Relaxed structures: Fm-3m YSb(100) on F-43m BAs(110)

5 cells of YSb(100) on 6 of BAs(110), with [031] along [001]; the film is strained by +3.6% and −2.4% in the plane and +0.1% along its normal. The learned potential PET-MAD placed the film on the substrate, for up to three pairs of terminations. DFT then relaxed up to 6 Å on each side of the interface, with the rest of the substrate held and the rest of the film rigid, and the same atoms of each slab alone.

The interface (84 As, 84 B, 20 Sb and 20 Y atoms), relaxed in r2SCAN+rVV10:
208
Lattice="0 9.5609 0 -10.1409 0 0 0 0 48" pbc="T T F"
As -6.764 1.116 7.081
As -3.384 1.116 7.081
As -0.003 1.116 7.081
As -6.764 5.897 7.081
As -3.384 5.897 7.081
As -0.003 5.897 7.081
B -8.454 2.119 7.608
B -5.073 2.119 7.608
B -1.693 2.119 7.608
B -8.454 6.899 7.608
B -5.073 6.899 7.608
B -1.693 6.899 7.608
As -8.451 3.611 8.922
As -5.071 3.611 8.922
As -1.69 3.611 8.922
B -6.762 4.776 8.907
B -3.381 4.776 8.907
B -0.001 4.776 8.907
As -8.451 8.392 8.922
As -5.071 8.392 8.922
As -1.69 8.392 8.922
B -6.762 9.556 8.907
B -3.381 9.556 8.907
B -0.001 9.556 8.907
As -10.138 1.188 10.608
As -6.758 1.188 10.608
As -3.378 1.188 10.608
B -8.448 2.383 10.625
B -5.068 2.383 10.625
B -1.688 2.383 10.625
As -10.138 5.969 10.608
As -6.758 5.969 10.608
As -3.378 5.969 10.608
B -8.448 7.164 10.625
B -5.068 7.164 10.625
B -1.688 7.164 10.625
B -6.761 0 12.3
B -3.38 0 12.3
B 0 0 12.3
As -8.451 3.585 12.3
As -5.07 3.585 12.3
As -1.69 3.585 12.3
B -6.761 4.78 12.3
B -3.38 4.78 12.3
B 0 4.78 12.3
As -8.451 8.366 12.3
As -5.07 8.366 12.3
As -1.69 8.366 12.3
As -6.761 1.195 13.991
As -3.38 1.195 13.991
As 0 1.195 13.991
B -8.451 2.39 13.991
B -5.07 2.39 13.991
B -1.69 2.39 13.991
As -6.761 5.976 13.991
As -3.38 5.976 13.991
As 0 5.976 13.991
B -8.451 7.171 13.991
B -5.07 7.171 13.991
B -1.69 7.171 13.991
B -6.761 0 15.681
B -3.38 0 15.681
B 0 0 15.681
As -8.451 3.585 15.681
As -5.07 3.585 15.681
As -1.69 3.585 15.681
B -6.761 4.78 15.681
B -3.38 4.78 15.681
B 0 4.78 15.681
As -8.451 8.366 15.681
As -5.07 8.366 15.681
As -1.69 8.366 15.681
As -6.761 1.195 17.371
As -3.38 1.195 17.371
As 0 1.195 17.371
B -8.451 2.39 17.371
B -5.07 2.39 17.371
B -1.69 2.39 17.371
As -6.761 5.976 17.371
As -3.38 5.976 17.371
As 0 5.976 17.371
B -8.451 7.171 17.371
B -5.07 7.171 17.371
B -1.69 7.171 17.371
B -6.761 0 19.061
B -3.38 0 19.061
B 0 0 19.061
As -8.451 3.585 19.061
As -5.07 3.585 19.061
As -1.69 3.585 19.061
B -6.761 4.78 19.061
B -3.38 4.78 19.061
B 0 4.78 19.061
As -8.451 8.366 19.061
As -5.07 8.366 19.061
As -1.69 8.366 19.061
As -6.761 1.195 20.751
As -3.38 1.195 20.751
As 0 1.195 20.751
B -8.451 2.39 20.751
B -5.07 2.39 20.751
B -1.69 2.39 20.751
As -6.761 5.976 20.751
As -3.38 5.976 20.751
As 0 5.976 20.751
B -8.451 7.171 20.751
B -5.07 7.171 20.751
B -1.69 7.171 20.751
B -6.761 0 22.441
B -3.38 0 22.441
B 0 0 22.441
As -8.451 3.585 22.441
As -5.07 3.585 22.441
As -1.69 3.585 22.441
B -6.761 4.78 22.441
B -3.38 4.78 22.441
B 0 4.78 22.441
As -8.451 8.366 22.441
As -5.07 8.366 22.441
As -1.69 8.366 22.441
As -6.761 1.195 24.132
As -3.38 1.195 24.132
As 0 1.195 24.132
B -8.451 2.39 24.132
B -5.07 2.39 24.132
B -1.69 2.39 24.132
As -6.761 5.976 24.132
As -3.38 5.976 24.132
As 0 5.976 24.132
B -8.451 7.171 24.132
B -5.07 7.171 24.132
B -1.69 7.171 24.132
B -10.127 0 25.802
As -8.445 3.598 25.811
As -5.08 3.595 25.821
As -1.696 3.596 25.807
B -6.757 4.792 25.83
B -3.379 4.782 25.82
B -0.01 4.782 25.849
As -8.455 8.352 25.801
As -5.067 8.359 25.812
As -1.678 8.37 25.834
B -6.761 9.54 25.833
B -3.38 9.544 25.82
B -1.686 2.348 27.418
B -8.409 2.387 27.447
B -8.475 7.149 27.449
As -10.12 1.207 27.478
As -6.782 1.167 27.549
As -3.403 1.235 27.481
B -5.096 2.355 27.47
As -6.765 6.009 27.524
As -3.369 5.998 27.544
B -5.065 7.174 27.493
As -10.139 5.969 27.596
B -1.696 7.176 27.551
B -3.301 4.603 28.978
B -10.132 0.061 29.147
As -5.027 3.575 29.137
As -8.577 8.268 29.139
As -5.114 8.386 29.149
As -1.733 8.576 29.142
B -3.494 0.105 29.174
As -8.337 3.499 29.171
As -1.617 3.453 29.161
B -10.054 4.612 29.202
B -6.673 4.803 29.179
B -6.889 9.447 29.209
Y -0.647 1.192 31.391
Sb -3.721 1.654 31.383
Sb -6.009 5.819 31.381
Sb -1.82 7.516 31.543
Sb -7.683 0.21 31.579
Y -6.788 2.976 31.555
Y -2.967 4.666 31.593
Sb -9.962 4.193 31.697
Y -8.879 6.915 31.702
Y -4.833 8.549 31.848
Y -7.846 0.13 34.641
Sb -0.721 1.07 34.618
Y -3.777 1.97 34.605
Y -5.864 5.796 34.626
Sb -6.826 2.964 34.684
Y -9.88 3.946 34.672
Sb -2.827 4.873 34.662
Sb -8.874 6.839 34.738
Y -1.76 7.782 34.67
Sb -4.801 8.654 34.798
Sb -7.852 0.101 37.718
Sb -3.796 2.013 37.718
Sb -9.88 3.925 37.718
Sb -5.824 5.838 37.718
Sb -1.767 7.75 37.718
Y -0.751 1.055 37.798
Y -6.836 2.967 37.798
Y -2.779 4.879 37.798
Y -8.864 6.792 37.798
Y -4.808 8.704 37.798
Y -7.856 0.1 40.703
Y -3.799 2.013 40.703
Y -9.884 3.925 40.703
Y -5.828 5.837 40.703
Y -1.771 7.749 40.703
Sb -0.754 1.055 40.953
Sb -6.839 2.968 40.953
Sb -2.782 4.88 40.953
Sb -8.867 6.792 40.953
Sb -4.811 8.704 40.953

The strained slab of Fm-3m YSb(100) alone (20 Sb and 20 Y atoms), relaxed in r2SCAN+rVV10:
40
Lattice="0 9.5609 0 -10.1409 0 0 0 0 23.04" pbc="T T F"
Sb -7.838 0.143 6.78
Sb -3.782 2.055 6.781
Sb -9.867 3.968 6.781
Sb -5.81 5.88 6.78
Sb -1.754 7.792 6.781
Y -0.74 1.099 7.016
Y -6.825 3.012 7.016
Y -2.769 4.924 7.016
Y -8.853 6.836 7.016
Y -4.796 8.748 7.016
Y -7.839 0.142 9.93
Y -3.783 2.054 9.93
Y -9.867 3.966 9.93
Y -5.811 5.878 9.93
Y -1.754 7.79 9.93
Sb -0.741 1.098 10.019
Sb -6.825 3.01 10.019
Sb -2.769 4.922 10.019
Sb -8.853 6.834 10.019
Sb -4.797 8.746 10.019
Sb -7.841 0.14 13.024
Sb -3.785 2.052 13.024
Sb -9.87 3.964 13.024
Sb -5.813 5.876 13.024
Sb -1.757 7.788 13.024
Y -0.741 1.094 13.104
Y -6.825 3.006 13.104
Y -2.769 4.918 13.104
Y -8.854 6.83 13.104
Y -4.797 8.742 13.104
Y -7.845 0.139 16.01
Y -3.789 2.051 16.01
Y -9.874 3.963 16.01
Y -5.817 5.876 16.01
Y -1.761 7.788 16.01
Sb -0.744 1.094 16.259
Sb -6.828 3.006 16.259
Sb -2.772 4.918 16.259
Sb -8.857 6.831 16.259
Sb -4.8 8.743 16.259
